Relaxed structures: Fr3HCl2

In Fr3HCl2, one Fr atom in 12 (next to 3 Cl and 3 H) was replaced by Rb, Cs or Ba. All runs used one cell of 24 atoms, in which the atoms and the lattice relaxed.

Fr3HCl2 (P-3m1), relaxed in r2SCAN:
{"group": "P-3m1", "cell": {"a": 4.906, "c": 12.143}, "sites": [["Cl", "2d", "1/3", "2/3", 0.1773], ["Fr", "1a", 0, 0, 0], ["Fr", "2d", "1/3", "2/3", 0.6456], ["H", "1b", 0, 0, 0.5]]}

Fr3HCl2 (P-3m1), relaxed in r2SCAN+D3(BJ):
{"group": "P-3m1", "cell": {"a": 4.869, "c": 12.058}, "sites": [["Cl", "2d", "1/3", "2/3", 0.8227], ["Fr", "1a", 0, 0, 0], ["Fr", "2d", "1/3", "2/3", 0.3546], ["H", "1b", 0, 0, 0.5]]}

Rb substituting for Fr (next to 3 Cl and 3 H) in Fr3HCl2 (P-3m1), 1 in 12, relaxed in r2SCAN:
{"group": "P3m1", "cell": {"a": 9.766, "c": 12.082}, "sites": [["Cl", "1a", 0, 0, 0.8233], ["Cl", "1c", "2/3", "1/3", 0.1769], ["Cl", "3d", 0.0005, 0.5003, 0.8235], ["Cl", "3d", 0.1617, 0.3233, 0.1831], ["Fr", "1b", "1/3", "2/3", 0.0052], ["Fr", "1c", "2/3", "1/3", 0.6458], ["Fr", "3d", 0.1659, 0.3318, 0.6438], ["Fr", "3d", 0.3321, 0.1661, 0.0012], ["Fr", "3d", 0.5, 0, 0.3548], ["H", "1b", "1/3", "2/3", 0.4995], ["H", "3d", 0.3224, 0.1612, 0.4947], ["Rb", "1a", 0, 0, 0.346]]}

Rb substituting for Fr (next to 3 Cl and 3 H) in Fr3HCl2 (P-3m1), 1 in 12, relaxed in PBEsol:
{"group": "P3m1", "cell": {"a": 9.609, "c": 11.87}, "sites": [["Cl", "1a", 0, 0, 0.8235], ["Cl", "1c", "2/3", "1/3", 0.177], ["Cl", "3d", 0.1621, 0.3242, 0.1823], ["Cl", "3d", 0.5001, 0.0002, 0.8234], ["Fr", "1b", "1/3", "2/3", 0.0041], ["Fr", "1c", "2/3", "1/3", 0.645], ["Fr", "3d", 0.0003, 0.5001, 0.354], ["Fr", "3d", 0.1663, 0.3326, 0.6451], ["Fr", "3d", 0.3325, 0.1662, 0.0012], ["H", "1b", "1/3", "2/3", 0.5002], ["H", "3d", 0.3222, 0.1611, 0.4947], ["Rb", "1a", 0, 0, 0.3479]]}

Rb substituting for Fr (next to 3 Cl and 3 H) in Fr3HCl2 (P-3m1), 1 in 12, relaxed in r2SCAN+D3(BJ):
{"group": "P3m1", "cell": {"a": 9.677, "c": 12.0}, "sites": [["Cl", "1a", 0, 0, 0.8228], ["Cl", "1c", "2/3", "1/3", 0.1777], ["Cl", "3d", 0.0001, 0.5001, 0.8228], ["Cl", "3d", 0.1614, 0.3227, 0.1839], ["Fr", "1b", "1/3", "2/3", 0.0054], ["Fr", "1c", "2/3", "1/3", 0.6432], ["Fr", "3d", 0.0003, 0.5001, 0.3558], ["Fr", "3d", 0.1661, 0.3323, 0.6429], ["Fr", "3d", 0.3323, 0.1661, 0.0013], ["H", "1b", "1/3", "2/3", 0.4998], ["H", "3d", 0.3212, 0.1606, 0.4941], ["Rb", "1a", 0, 0, 0.3484]]}

Cs substituting for Fr (next to 3 Cl and 3 H) in Fr3HCl2 (P-3m1), 1 in 12, relaxed in r2SCAN:
{"group": "P3m1", "cell": {"a": 9.803, "c": 12.117}, "sites": [["Cl", "1a", 0, 0, 0.8228], ["Cl", "1c", "2/3", "1/3", 0.1772], ["Cl", "3d", 0.0001, 0.5, 0.8229], ["Cl", "3d", 0.1652, 0.3304, 0.1789], ["Cs", "1a", 0, 0, 0.3527], ["Fr", "1b", "1/3", "2/3", 0.0013], ["Fr", "1c", "2/3", "1/3", 0.6452], ["Fr", "3d", 0, 0.5, 0.3543], ["Fr", "3d", 0.1666, 0.3332, 0.6454], ["Fr", "3d", 0.3332, 0.1666, 0.0002], ["H", "1b", "1/3", "2/3", 0.5], ["H", "3d", 0.3302, 0.1651, 0.4986]]}

Cs substituting for Fr (next to 3 Cl and 3 H) in Fr3HCl2 (P-3m1), 1 in 12, relaxed in PBEsol:
{"group": "P3m1", "cell": {"a": 9.638, "c": 11.91}, "sites": [["Cl", "1a", 0, 0, 0.8232], ["Cl", "1c", "2/3", "1/3", 0.1769], ["Cl", "3d", 0.0001, 0.5001, 0.8232], ["Cl", "3d", 0.1652, 0.3303, 0.1786], ["Cs", "1a", 0, 0, 0.3513], ["Fr", "1b", "1/3", "2/3", 0.0014], ["Fr", "1c", "2/3", "1/3", 0.646], ["Fr", "3d", 0.1665, 0.333, 0.6458], ["Fr", "3d", 0.3331, 0.1666, 0.0002], ["Fr", "3d", 0.5, 0, 0.3538], ["H", "1b", "1/3", "2/3", 0.4999], ["H", "3d", 0.3303, 0.1651, 0.4987]]}

Cs substituting for Fr (next to 3 Cl and 3 H) in Fr3HCl2 (P-3m1), 1 in 12, relaxed in r2SCAN+D3(BJ):
{"group": "P3m1", "cell": {"a": 9.72, "c": 12.041}, "sites": [["Cl", "1a", 0, 0, 0.8227], ["Cl", "1c", "2/3", "1/3", 0.1773], ["Cl", "3d", 0.0003, 0.5001, 0.8228], ["Cl", "3d", 0.165, 0.33, 0.1794], ["Cs", "1a", 0, 0, 0.3522], ["Fr", "1b", "1/3", "2/3", 0.0018], ["Fr", "1c", "2/3", "1/3", 0.6449], ["Fr", "3d", 0.1664, 0.3329, 0.6445], ["Fr", "3d", 0.333, 0.1665, 0.0003], ["Fr", "3d", 0.5, 0.0001, 0.3551], ["H", "1b", "1/3", "2/3", 0.4998], ["H", "3d", 0.33, 0.165, 0.4985]]}

Ba substituting for Fr (next to 3 Cl and 3 H) in Fr3HCl2 (P-3m1), 1 in 12, spin-polarized, relaxed in r2SCAN:
{"group": "P3m1", "cell": {"a": 9.821, "c": 12.271}, "sites": [["Ba", "1a", 0, 0, 0.339], ["Cl", "1a", 0, 0, 0.8187], ["Cl", "1c", "2/3", "1/3", 0.1662], ["Cl", "3d", 0.0277, 0.5138, 0.8369], ["Cl", "3d", 0.1529, 0.3058, 0.1885], ["Fr", "1b", "1/3", "2/3", 0.0268], ["Fr", "1c", "2/3", "1/3", 0.7091], ["Fr", "3d", 0.1666, 0.3332, 0.6402], ["Fr", "3d", 0.3289, 0.1645, 0.9979], ["Fr", "3d", 0.5063, 0.0127, 0.358], ["H", "1b", "1/3", "2/3", 0.495], ["H", "3d", 0.2522, 0.1261, 0.4602]]}

Ba substituting for Fr (next to 3 Cl and 3 H) in Fr3HCl2 (P-3m1), 1 in 12, spin-polarized, relaxed in PBEsol:
{"group": "P3m1", "cell": {"a": 9.616, "c": 12.088}, "sites": [["Ba", "1a", 0, 0, 0.3399], ["Cl", "1a", 0, 0, 0.8219], ["Cl", "1c", "2/3", "1/3", 0.1734], ["Cl", "3d", 0.018, 0.509, 0.8351], ["Cl", "3d", 0.1536, 0.3073, 0.1898], ["Fr", "1b", "1/3", "2/3", 0.0188], ["Fr", "1c", "2/3", "1/3", 0.6867], ["Fr", "3d", 0.166, 0.3321, 0.6436], ["Fr", "3d", 0.3314, 0.1657, 0.9998], ["Fr", "3d", 0.5032, 0.0064, 0.3577], ["H", "1b", "1/3", "2/3", 0.497], ["H", "3d", 0.2599, 0.1299, 0.4614]]}

Ba substituting for Fr (next to 3 Cl and 3 H) in Fr3HCl2 (P-3m1), 1 in 12, spin-polarized, relaxed in r2SCAN+D3(BJ):
{"group": "P3m1", "cell": {"a": 9.75, "c": 12.168}, "sites": [["Ba", "1a", 0, 0, 0.3396], ["Cl", "1a", 0, 0, 0.8186], ["Cl", "1c", "2/3", "1/3", 0.1662], ["Cl", "3d", 0.0282, 0.5141, 0.8366], ["Cl", "3d", 0.1532, 0.3063, 0.1887], ["Fr", "1b", "1/3", "2/3", 0.0269], ["Fr", "1c", "2/3", "1/3", 0.7066], ["Fr", "3d", 0.1666, 0.3333, 0.64], ["Fr", "3d", 0.329, 0.1645, 0.9979], ["Fr", "3d", 0.5064, 0.0127, 0.3578], ["H", "1b", "1/3", "2/3", 0.4953], ["H", "3d", 0.2534, 0.1267, 0.4613]]}
